Relaxed structures: P21 HfZrO4(001) [ferroelectric hafnia (100)] on Pnma GeS(001)

3 cells of HfZrO4(001) on 2 of GeS(001), with [110] along [010]; the film is strained by +0.9% and −1.8% in the plane and +0.6% along its normal. The learned potential PET-MAD placed the film on the substrate, for up to three pairs of terminations. DFT then relaxed up to 6 Å on each side of the interface, with the rest of the substrate held and the rest of the film rigid, and the same atoms of each slab alone.

The interface (40 Ge, 24 Hf, 96 O, 40 S and 24 Zr atoms), relaxed in r2SCAN+rVV10:
224
Lattice="-7.2042 0 0 -3.6021 -10.5188 0 0 0 57.6" pbc="T T F"
Ge -8.098 -10.05 6.611
Ge -4.496 -10.05 6.611
S -9.899 -9.042 7.881
S -6.296 -9.042 7.881
S -4.5 -1.595 7.894
S -0.897 -1.595 7.894
Ge -6.305 -6.6 8.369
Ge -2.703 -6.6 8.369
Ge -6.301 -1.268 9.49
Ge -2.699 -1.268 9.49
S -8.106 -6.887 9.947
S -4.504 -6.887 9.947
S -6.302 -3.631 10.072
S -2.7 -3.631 10.072
Ge -8.098 -9.257 10.677
Ge -4.496 -9.257 10.677
Ge -8.101 -3.939 11.665
Ge -4.499 -3.939 11.665
S -9.898 -8.911 12.264
S -6.296 -8.911 12.264
S -4.503 -1.595 12.372
S -0.9 -1.595 12.372
Ge -6.304 -6.559 12.921
Ge -2.702 -6.559 12.921
Ge -6.304 -1.299 13.967
Ge -2.702 -1.299 13.967
S -8.105 -6.854 14.516
S -4.503 -6.854 14.516
S -6.304 -3.664 14.577
S -2.702 -3.664 14.577
Ge -8.105 -9.219 15.126
Ge -4.503 -9.219 15.126
Ge -8.105 -3.96 16.172
Ge -4.503 -3.96 16.172
S -9.906 -8.924 16.721
S -6.304 -8.924 16.721
S -4.503 -1.595 16.782
S -0.9 -1.595 16.782
Ge -6.304 -6.559 17.33
Ge -2.702 -6.559 17.33
Ge -6.304 -1.299 18.377
Ge -2.702 -1.299 18.377
S -8.105 -6.854 18.925
S -4.503 -6.854 18.925
S -6.304 -3.664 18.986
S -2.702 -3.664 18.986
Ge -8.105 -9.219 19.535
Ge -4.503 -9.219 19.535
Ge -8.105 -3.96 20.581
Ge -4.503 -3.96 20.581
S -9.906 -8.924 21.13
S -6.304 -8.924 21.13
S -4.503 -1.595 21.191
S -0.9 -1.595 21.191
Ge -6.304 -6.559 21.74
Ge -2.702 -6.559 21.74
Ge -6.304 -1.299 22.786
Ge -2.702 -1.299 22.786
S -8.104 -6.86 23.335
S -4.503 -6.858 23.337
S -6.306 -3.656 23.394
S -2.704 -3.654 23.373
Ge -8.108 -9.195 24.076
Ge -4.498 -9.193 24.082
Ge -8.112 -3.988 24.959
Ge -4.499 -3.989 24.954
S -4.491 -1.579 25.64
S -0.911 -1.576 25.632
S -9.9 -8.883 25.692
S -6.307 -8.903 25.692
Ge -6.304 -6.545 26.226
Ge -2.698 -6.518 26.228
Ge -2.699 -1.357 27.234
Ge -6.305 -1.388 27.25
S -6.314 -3.829 27.382
S -2.696 -3.821 27.499
S -8.098 -6.791 27.892
S -4.502 -6.807 27.873
Ge -8.088 -4.63 28.825
Ge -4.523 -4.638 28.797
O -6.194 -9.386 30.327
O -2.651 -5.875 30.319
O -6.169 -2.263 30.327
O -9.964 -9.443 30.498
O -2.761 -2.401 30.537
O -6.329 -5.98 30.559
Hf -6.232 -4.031 31.245
Hf -2.655 -7.609 31.279
Hf -2.646 -0.557 31.317
Hf -6.237 -7.723 31.471
Hf -2.626 -4.154 31.475
Hf -6.236 -0.637 31.483
O -8.127 -8.004 32.13
O -4.52 -4.46 32.17
O -0.907 -0.956 32.156
O -4.343 -7.713 32.387
O -7.934 -4.188 32.391
O -4.353 -0.67 32.403
O -6.156 -9.458 32.934
O -2.549 -5.947 32.911
O -6.151 -2.441 32.916
O -9.947 -9.838 33.281
O -6.346 -6.396 33.294
O -2.735 -2.84 33.266
Zr -7.981 -9.415 33.887
Zr -4.382 -5.912 33.863
Zr -7.969 -2.408 33.874
Zr -4.49 -9.349 34.171
Zr -8.088 -5.841 34.155
Zr -4.49 -2.347 34.159
O -8.669 -7.75 34.771
O -5.066 -4.251 34.776
O -1.459 -0.744 34.775
O -4.556 -7.509 35.206
O -8.159 -4 35.204
O -4.56 -0.5 35.203
O -6.384 -9.245 35.501
O -2.78 -5.737 35.495
O -6.379 -2.232 35.495
O -3.271 -9.532 35.972
O -6.873 -6.026 35.972
O -3.271 -2.519 35.972
Hf -2.693 -7.572 36.512
Hf -6.295 -4.065 36.512
Hf -2.693 -0.559 36.512
Hf -6.16 -7.693 36.85
Hf -2.558 -4.186 36.85
Hf -6.16 -0.68 36.85
O -8.177 -8.248 37.368
O -4.575 -4.741 37.368
O -0.973 -1.235 37.368
O -4.292 -7.774 37.886
O -7.894 -4.268 37.886
O -4.292 -0.761 37.886
O -6.095 -9.527 38.08
O -2.493 -6.021 38.08
O -6.095 -2.515 38.08
O -9.978 -10.04 38.617
O -6.375 -6.534 38.617
O -2.773 -3.027 38.617
Zr -7.956 -9.438 39.142
Zr -4.354 -5.932 39.142
Zr -7.956 -2.426 39.142
Zr -4.482 -9.328 39.476
Zr -8.084 -5.822 39.476
Zr -4.482 -2.316 39.476
O -8.697 -7.78 40.031
O -5.095 -4.274 40.031
O -1.493 -0.767 40.031
O -4.561 -7.493 40.559
O -8.164 -3.986 40.559
O -4.561 -0.48 40.559
O -6.368 -9.242 40.732
O -2.766 -5.736 40.732
O -6.368 -2.229 40.732
O -3.27 -9.533 41.249
O -6.872 -6.026 41.249
O -3.27 -2.52 41.249
Hf -2.692 -7.572 41.789
Hf -6.295 -4.066 41.789
Hf -2.692 -0.56 41.789
Hf -6.159 -7.693 42.127
Hf -2.557 -4.187 42.127
Hf -6.159 -0.681 42.127
O -8.177 -8.248 42.645
O -4.574 -4.742 42.645
O -0.972 -1.236 42.645
O -4.291 -7.775 43.163
O -7.893 -4.268 43.163
O -4.291 -0.762 43.163
O -6.094 -9.528 43.357
O -2.492 -6.022 43.357
O -6.094 -2.515 43.357
O -9.977 -10.04 43.894
O -6.375 -6.534 43.894
O -2.773 -3.028 43.894
Zr -7.955 -9.439 44.419
Zr -4.353 -5.933 44.419
Zr -7.955 -2.426 44.419
Zr -4.481 -9.329 44.753
Zr -8.083 -5.823 44.753
Zr -4.481 -2.316 44.753
O -8.696 -7.78 45.308
O -5.094 -4.274 45.308
O -1.492 -0.768 45.308
O -4.564 -7.509 45.779
O -8.166 -4.003 45.779
O -4.564 -0.496 45.779
O -6.37 -9.261 46.093
O -2.768 -5.755 46.093
O -6.37 -2.248 46.093
O -10.405 -9.52 46.493
O -6.803 -6.014 46.493
O -3.201 -2.507 46.493
Hf -2.701 -7.605 47.098
Hf -6.304 -4.098 47.098
Hf -2.701 -0.592 47.098
Hf -6.187 -7.684 47.407
Hf -2.585 -4.178 47.407
Hf -6.187 -0.672 47.407
O -8.159 -8.025 48.028
O -4.557 -4.519 48.028
O -0.955 -1.012 48.028
O -4.35 -7.744 48.324
O -7.953 -4.238 48.324
O -4.35 -0.731 48.324
O -6.186 -9.459 48.857
O -2.583 -5.953 48.857
O -6.186 -2.447 48.857
O -9.901 -9.788 49.124
O -6.299 -6.282 49.124
O -2.697 -2.776 49.124
Zr -8.04 -9.475 49.835
Zr -4.438 -5.969 49.835
Zr -8.04 -2.462 49.835
Zr -4.458 -9.397 49.953
Zr -8.06 -5.891 49.953
Zr -4.458 -2.385 49.953
O -8.147 -7.733 50.801
O -4.545 -4.227 50.801
O -0.942 -0.721 50.801
O -4.39 -7.684 50.943
O -7.992 -4.178 50.943
O -4.39 -0.672 50.943

The strained slab of P21 HfZrO4(001) [ferroelectric hafnia (100)] alone (24 Hf, 96 O and 24 Zr atoms), relaxed in r2SCAN+rVV10:
144
Lattice="-7.2042 0 0 -3.6021 -10.5188 0 0 0 34.56" pbc="T T F"
O -6.207 -9.371 6.978
O -2.605 -5.865 6.978
O -6.207 -2.358 6.978
O -9.954 -9.444 7.164
O -6.352 -5.938 7.164
O -2.751 -2.431 7.164
Hf -2.659 -7.582 7.939
Hf -6.261 -4.076 7.939
Hf -2.659 -0.57 7.939
Hf -6.253 -7.686 8.1
Hf -2.651 -4.18 8.1
Hf -6.253 -0.674 8.1
O -8.127 -7.971 8.788
O -4.525 -4.465 8.788
O -0.923 -0.959 8.788
O -4.37 -7.692 9.02
O -7.972 -4.186 9.02
O -4.37 -0.679 9.02
O -6.172 -9.457 9.573
O -2.57 -5.95 9.573
O -6.172 -2.444 9.573
O -9.961 -9.846 9.913
O -6.359 -6.34 9.913
O -2.757 -2.833 9.913
Zr -7.997 -9.42 10.518
Zr -4.395 -5.914 10.518
Zr -7.997 -2.408 10.518
Zr -4.505 -9.357 10.806
Zr -8.107 -5.85 10.806
Zr -4.505 -2.344 10.806
O -8.678 -7.756 11.419
O -5.076 -4.25 11.419
O -1.474 -0.744 11.419
O -4.573 -7.513 11.843
O -8.175 -4.006 11.843
O -4.573 -0.5 11.843
O -6.398 -9.248 12.146
O -2.796 -5.742 12.146
O -6.398 -2.236 12.146
O -3.287 -9.534 12.618
O -6.889 -6.028 12.618
O -3.287 -2.522 12.618
Hf -2.709 -7.574 13.158
Hf -6.311 -4.068 13.158
Hf -2.709 -0.562 13.158
Hf -6.176 -7.695 13.495
Hf -2.574 -4.189 13.495
Hf -6.176 -0.683 13.495
O -8.194 -8.25 14.013
O -4.591 -4.744 14.013
O -0.989 -1.238 14.013
O -4.308 -7.776 14.531
O -7.91 -4.27 14.531
O -4.308 -0.764 14.531
O -6.111 -9.53 14.725
O -2.509 -6.023 14.725
O -6.111 -2.517 14.725
O -9.994 -10.042 15.262
O -6.392 -6.536 15.262
O -2.789 -3.03 15.262
Zr -7.972 -9.441 15.788
Zr -4.37 -5.935 15.788
Zr -7.972 -2.428 15.788
Zr -4.498 -9.331 16.122
Zr -8.1 -5.824 16.122
Zr -4.498 -2.318 16.122
O -8.713 -7.782 16.676
O -5.111 -4.276 16.676
O -1.509 -0.77 16.676
O -4.578 -7.495 17.205
O -8.18 -3.989 17.205
O -4.578 -0.483 17.205
O -6.384 -9.245 17.378
O -2.782 -5.738 17.378
O -6.384 -2.232 17.378
O -3.286 -9.535 17.895
O -6.888 -6.029 17.895
O -3.286 -2.523 17.895
Hf -2.709 -7.575 18.435
Hf -6.311 -4.069 18.435
Hf -2.709 -0.562 18.435
Hf -6.175 -7.696 18.772
Hf -2.573 -4.19 18.772
Hf -6.175 -0.683 18.772
O -8.193 -8.251 19.29
O -4.591 -4.745 19.29
O -0.989 -1.238 19.29
O -4.307 -7.777 19.808
O -7.909 -4.271 19.808
O -4.307 -0.765 19.808
O -6.11 -9.53 20.002
O -2.508 -6.024 20.002
O -6.11 -2.518 20.002
O -9.993 -10.043 20.539
O -6.391 -6.537 20.539
O -2.789 -3.031 20.539
Zr -7.971 -9.442 21.065
Zr -4.369 -5.935 21.065
Zr -7.971 -2.429 21.065
Zr -4.497 -9.331 21.399
Zr -8.099 -5.825 21.399
Zr -4.497 -2.319 21.399
O -8.713 -7.783 21.953
O -5.111 -4.277 21.953
O -1.508 -0.771 21.953
O -4.58 -7.511 22.424
O -8.182 -4.005 22.424
O -4.58 -0.499 22.424
O -6.386 -9.264 22.738
O -2.784 -5.757 22.738
O -6.386 -2.251 22.738
O -10.421 -9.523 23.139
O -6.819 -6.016 23.139
O -3.217 -2.51 23.139
Hf -2.718 -7.607 23.743
Hf -6.32 -4.101 23.743
Hf -2.718 -0.595 23.743
Hf -6.203 -7.687 24.052
Hf -2.601 -4.18 24.052
Hf -6.203 -0.674 24.052
O -8.175 -8.027 24.674
O -4.573 -4.521 24.674
O -0.971 -1.015 24.674
O -4.367 -7.746 24.969
O -7.969 -4.24 24.969
O -4.367 -0.734 24.969
O -6.202 -9.462 25.502
O -2.6 -5.956 25.502
O -6.202 -2.449 25.502
O -9.917 -9.791 25.769
O -6.315 -6.285 25.769
O -2.713 -2.779 25.769
Zr -8.056 -9.478 26.48
Zr -4.454 -5.971 26.48
Zr -0.852 -2.465 26.48
Zr -4.474 -9.4 26.598
Zr -8.076 -5.893 26.598
Zr -4.474 -2.387 26.598
O -8.163 -7.736 27.446
O -4.561 -4.229 27.446
O -0.958 -0.723 27.446
O -4.406 -7.687 27.588
O -8.008 -4.181 27.588
O -4.406 -0.675 27.588

The interface (40 Ge, 24 Hf, 96 O, 40 S and 24 Zr atoms), relaxed in r2SCAN+rVV10:
224
Lattice="-7.2042 0 0 -3.6021 -10.5188 0 0 0 57.6" pbc="T T F"
Ge -8.098 -10.05 6.583
Ge -4.496 -10.05 6.583
S -9.899 -9.042 7.853
S -6.296 -9.042 7.853
S -4.5 -1.595 7.866
S -0.897 -1.595 7.866
Ge -6.305 -6.6 8.341
Ge -2.703 -6.6 8.341
Ge -6.301 -1.268 9.462
Ge -2.699 -1.268 9.462
S -8.106 -6.887 9.919
S -4.504 -6.887 9.919
S -6.302 -3.631 10.044
S -2.7 -3.631 10.044
Ge -8.098 -9.257 10.649
Ge -4.496 -9.257 10.649
Ge -8.101 -3.939 11.637
Ge -4.499 -3.939 11.637
S -9.898 -8.911 12.236
S -6.296 -8.911 12.236
S -4.503 -1.595 12.344
S -0.9 -1.595 12.344
Ge -6.304 -6.559 12.893
Ge -2.702 -6.559 12.893
Ge -6.304 -1.299 13.939
Ge -2.702 -1.299 13.939
S -8.105 -6.854 14.488
S -4.503 -6.854 14.488
S -6.304 -3.664 14.549
S -2.702 -3.664 14.549
Ge -8.105 -9.219 15.098
Ge -4.503 -9.219 15.098
Ge -8.105 -3.96 16.144
Ge -4.503 -3.96 16.144
S -9.906 -8.924 16.693
S -6.304 -8.924 16.693
S -4.503 -1.595 16.753
S -0.9 -1.595 16.753
Ge -6.304 -6.559 17.302
Ge -2.702 -6.559 17.302
Ge -6.304 -1.299 18.349
Ge -2.702 -1.299 18.349
S -8.105 -6.854 18.897
S -4.503 -6.854 18.897
S -6.304 -3.664 18.958
S -2.702 -3.664 18.958
Ge -8.105 -9.219 19.507
Ge -4.503 -9.219 19.507
Ge -8.105 -3.96 20.553
Ge -4.503 -3.96 20.553
S -9.906 -8.924 21.102
S -6.304 -8.924 21.102
S -4.503 -1.595 21.163
S -0.9 -1.595 21.163
Ge -6.304 -6.559 21.712
Ge -2.702 -6.559 21.712
Ge -6.304 -1.299 22.758
Ge -2.702 -1.299 22.758
S -8.102 -6.854 23.301
S -4.499 -6.855 23.304
S -2.685 -3.656 23.34
S -6.285 -3.659 23.352
Ge -8.092 -9.193 24.029
Ge -4.487 -9.194 24.035
Ge -8.087 -3.986 24.918
Ge -4.48 -3.985 24.922
S -9.885 -8.868 25.638
S -6.292 -8.877 25.639
S -4.461 -1.562 25.584
S -0.872 -1.572 25.592
Ge -6.279 -6.507 26.148
Ge -2.671 -6.497 26.157
Ge -6.262 -1.323 27.197
Ge -2.669 -1.298 27.188
S -6.284 -3.784 27.395
S -2.663 -3.786 27.474
S -8.063 -6.762 27.794
S -4.474 -6.777 27.772
Ge -4.501 -4.581 28.725
Ge -8.087 -4.62 28.795
O -6.275 -9.534 30.334
O -2.545 -6.016 30.352
O -6.147 -2.359 30.351
O -9.964 -9.651 30.52
O -6.265 -6.257 30.599
O -2.658 -2.588 30.553
Zr -8.045 -9.556 31.253
Zr -4.317 -6.029 31.29
Zr -7.909 -2.548 31.286
Zr -4.548 -9.523 31.442
Zr -8.023 -6.009 31.513
Zr -4.432 -2.534 31.485
O -8.452 -7.872 32.171
O -4.861 -4.372 32.198
O -1.237 -0.86 32.162
O -4.464 -0.671 32.443
O -4.468 -7.69 32.453
O -8.064 -4.162 32.497
O -2.691 -5.92 32.947
O -6.281 -9.433 32.951
O -6.28 -2.421 32.953
O -10.276 -9.661 33.284
O -6.705 -6.148 33.329
O -3.094 -2.652 33.303
Hf -9.827 -7.744 33.896
Hf -6.217 -4.221 33.93
Hf -2.619 -0.721 33.898
Hf -6.129 -7.844 34.225
Hf -2.519 -4.333 34.234
Hf -6.131 -0.818 34.217
O -8.111 -8.343 34.779
O -4.5 -4.831 34.789
O -0.905 -1.329 34.776
O -4.246 -7.899 35.204
O -7.848 -4.39 35.223
O -4.247 -0.884 35.199
O -6.046 -9.664 35.524
O -2.442 -6.155 35.521
O -6.045 -2.649 35.525
O -9.919 -10.173 36.01
O -6.317 -6.667 36.01
O -2.715 -3.161 36.01
Zr -7.898 -9.572 36.535
Zr -4.296 -6.066 36.535
Zr -7.898 -2.559 36.535
Zr -4.423 -9.461 36.87
Zr -8.025 -5.955 36.87
Zr -4.423 -2.449 36.87
O -8.639 -7.913 37.424
O -5.037 -4.407 37.424
O -1.435 -0.901 37.424
O -4.503 -7.626 37.953
O -8.105 -4.12 37.953
O -4.503 -0.614 37.953
O -6.309 -9.375 38.126
O -2.707 -5.869 38.126
O -6.309 -2.363 38.126
O -10.416 -9.666 38.642
O -6.814 -6.16 38.642
O -3.212 -2.654 38.642
Hf -9.838 -7.706 39.182
Hf -6.236 -4.199 39.182
Hf -2.634 -0.693 39.182
Hf -6.1 -7.827 39.52
Hf -2.498 -4.321 39.52
Hf -6.1 -0.814 39.52
O -8.118 -8.382 40.038
O -4.516 -4.876 40.038
O -0.914 -1.369 40.038
O -4.232 -7.908 40.556
O -7.835 -4.402 40.556
O -4.232 -0.896 40.556
O -6.036 -9.661 40.75
O -2.434 -6.155 40.75
O -6.036 -2.649 40.75
O -9.918 -10.174 41.287
O -6.316 -6.668 41.287
O -2.714 -3.162 41.287
Zr -7.897 -9.573 41.813
Zr -4.295 -6.066 41.813
Zr -7.897 -2.56 41.813
Zr -4.423 -9.462 42.147
Zr -8.025 -5.956 42.147
Zr -4.423 -2.45 42.147
O -8.638 -7.914 42.701
O -5.036 -4.408 42.701
O -1.434 -0.902 42.701
O -4.502 -7.627 43.23
O -8.104 -4.121 43.23
O -4.502 -0.615 43.23
O -6.309 -9.376 43.403
O -2.707 -5.87 43.403
O -6.309 -2.364 43.403
O -10.415 -9.667 43.92
O -6.813 -6.161 43.92
O -3.211 -2.654 43.92
Hf -9.837 -7.707 44.46
Hf -6.235 -4.2 44.46
Hf -2.633 -0.694 44.46
Hf -6.099 -7.828 44.797
Hf -2.497 -4.321 44.797
Hf -6.099 -0.815 44.797
O -8.117 -8.383 45.315
O -4.515 -4.876 45.315
O -0.913 -1.37 45.315
O -4.241 -7.912 45.784
O -7.843 -4.405 45.784
O -4.241 -0.899 45.784
O -6.051 -9.649 46.106
O -2.449 -6.142 46.106
O -6.051 -2.636 46.106
O -9.894 -10.123 46.547
O -6.292 -6.617 46.547
O -2.69 -3.11 46.547
Zr -7.928 -9.58 47.118
Zr -4.326 -6.074 47.118
Zr -7.928 -2.568 47.118
Zr -4.404 -9.484 47.415
Zr -8.007 -5.977 47.415
Zr -4.404 -2.471 47.415
O -8.496 -7.893 48.046
O -4.894 -4.386 48.046
O -1.292 -0.88 48.046
O -4.407 -7.689 48.383
O -8.009 -4.182 48.383
O -4.407 -0.676 48.383
O -6.236 -9.418 48.931
O -2.634 -5.912 48.931
O -6.236 -2.406 48.931
O -10.165 -9.639 49.173
O -6.563 -6.133 49.173
O -2.961 -2.626 49.173
Hf -9.847 -7.78 49.859
Hf -6.245 -4.274 49.859
Hf -2.643 -0.767 49.859
Hf -6.145 -7.798 50.094
Hf -2.543 -4.291 50.094
Hf -6.145 -0.785 50.094
O -8.06 -7.89 50.788
O -4.458 -4.384 50.788
O -0.856 -0.878 50.788
O -4.353 -7.741 50.974
O -7.954 -4.235 50.974
O -4.353 -0.729 50.974

The strained slab of P21 HfZrO4(001) [ferroelectric hafnia (100)] alone (24 Hf, 96 O and 24 Zr atoms), relaxed in r2SCAN+rVV10:
144
Lattice="-7.2042 0 0 -3.6021 -10.5188 0 0 0 34.56" pbc="T T F"
O -6.187 -9.494 6.976
O -2.46 -5.969 6.968
O -6.052 -2.439 6.973
O -9.875 -9.633 7.154
O -6.157 -6.151 7.173
O -2.555 -2.652 7.175
Zr -7.955 -9.55 7.889
Zr -4.218 -6.026 7.896
Zr -7.816 -2.513 7.894
Zr -4.453 -9.51 8.077
Zr -7.936 -6.016 8.079
Zr -4.326 -2.512 8.088
O -8.347 -7.857 8.791
O -4.732 -4.352 8.792
O -1.149 -0.844 8.791
O -7.944 -4.167 9.044
O -4.37 -7.668 9.064
O -4.368 -0.664 9.069
O -6.184 -9.419 9.585
O -2.584 -5.91 9.571
O -6.196 -2.404 9.574
O -10.18 -9.645 9.905
O -6.6 -6.139 9.925
O -2.986 -2.634 9.926
Hf -9.739 -7.725 10.52
Hf -6.137 -4.213 10.521
Hf -2.532 -0.707 10.53
Hf -6.049 -7.824 10.847
Hf -2.45 -4.323 10.848
Hf -6.047 -0.809 10.843
O -8.025 -8.325 11.403
O -4.422 -4.82 11.403
O -0.818 -1.307 11.405
O -4.164 -7.885 11.821
O -7.768 -4.375 11.818
O -4.165 -0.871 11.824
O -2.364 -6.143 12.148
O -5.965 -2.639 12.147
O -5.967 -9.65 12.152
O -9.839 -10.16 12.632
O -6.237 -6.654 12.632
O -2.635 -3.147 12.632
Zr -7.818 -9.559 13.157
Zr -4.216 -6.052 13.157
Zr -7.818 -2.546 13.157
Zr -4.344 -9.448 13.491
Zr -7.946 -5.942 13.491
Zr -4.344 -2.436 13.491
O -8.559 -7.9 14.045
O -4.957 -4.394 14.045
O -1.355 -0.887 14.045
O -4.423 -7.613 14.574
O -8.026 -4.107 14.574
O -4.423 -0.6 14.574
O -6.23 -9.362 14.747
O -2.628 -5.856 14.747
O -6.23 -2.349 14.747
O -10.336 -9.653 15.264
O -6.734 -6.146 15.264
O -3.132 -2.64 15.264
Hf -9.758 -7.693 15.804
Hf -6.156 -4.186 15.804
Hf -2.554 -0.68 15.804
Hf -6.021 -7.814 16.142
Hf -2.419 -4.307 16.142
Hf -6.021 -0.801 16.142
O -8.039 -8.368 16.66
O -4.436 -4.862 16.66
O -0.834 -1.356 16.66
O -4.153 -7.895 17.177
O -7.755 -4.388 17.177
O -4.153 -0.882 17.177
O -5.956 -9.648 17.371
O -2.354 -6.142 17.371
O -5.956 -2.636 17.371
O -9.839 -10.161 17.909
O -6.237 -6.654 17.909
O -2.635 -3.148 17.909
Zr -7.817 -9.559 18.434
Zr -4.215 -6.053 18.434
Zr -7.817 -2.547 18.434
Zr -4.343 -9.449 18.768
Zr -7.945 -5.943 18.768
Zr -4.343 -2.437 18.768
O -8.558 -7.901 19.323
O -4.956 -4.394 19.323
O -1.354 -0.888 19.323
O -4.423 -7.614 19.851
O -8.025 -4.107 19.851
O -4.423 -0.601 19.851
O -6.229 -9.363 20.024
O -2.627 -5.857 20.024
O -6.229 -2.35 20.024
O -10.336 -9.653 20.541
O -6.734 -6.147 20.541
O -3.131 -2.641 20.541
Hf -9.758 -7.693 21.081
Hf -6.156 -4.187 21.081
Hf -2.554 -0.681 21.081
Hf -6.02 -7.814 21.419
Hf -2.418 -4.308 21.419
Hf -6.02 -0.802 21.419
O -8.038 -8.369 21.937
O -4.436 -4.863 21.937
O -0.834 -1.357 21.937
O -4.161 -7.898 22.406
O -7.763 -4.392 22.406
O -4.161 -0.886 22.406
O -5.971 -9.636 22.728
O -2.369 -6.129 22.728
O -5.971 -2.623 22.728
O -9.815 -10.11 23.168
O -6.213 -6.603 23.168
O -2.61 -3.097 23.168
Zr -7.849 -9.567 23.739
Zr -4.247 -6.061 23.739
Zr -7.849 -2.554 23.739
Zr -4.325 -9.47 24.036
Zr -7.927 -5.964 24.036
Zr -4.325 -2.458 24.036
O -8.416 -7.879 24.667
O -4.814 -4.373 24.667
O -1.212 -0.867 24.667
O -4.327 -7.675 25.004
O -7.93 -4.169 25.004
O -4.327 -0.663 25.004
O -6.156 -9.405 25.553
O -2.554 -5.899 25.553
O -6.156 -2.392 25.553
O -10.085 -9.626 25.795
O -6.483 -6.119 25.795
O -2.881 -2.613 25.795
Hf -9.768 -7.767 26.481
Hf -6.166 -4.26 26.481
Hf -2.563 -0.754 26.481
Hf -6.065 -7.784 26.715
Hf -2.463 -4.278 26.715
Hf -6.065 -0.772 26.715
O -7.98 -7.877 27.41
O -4.378 -4.371 27.41
O -0.776 -0.864 27.41
O -4.273 -7.728 27.595
O -7.875 -4.222 27.595
O -4.273 -0.715 27.595
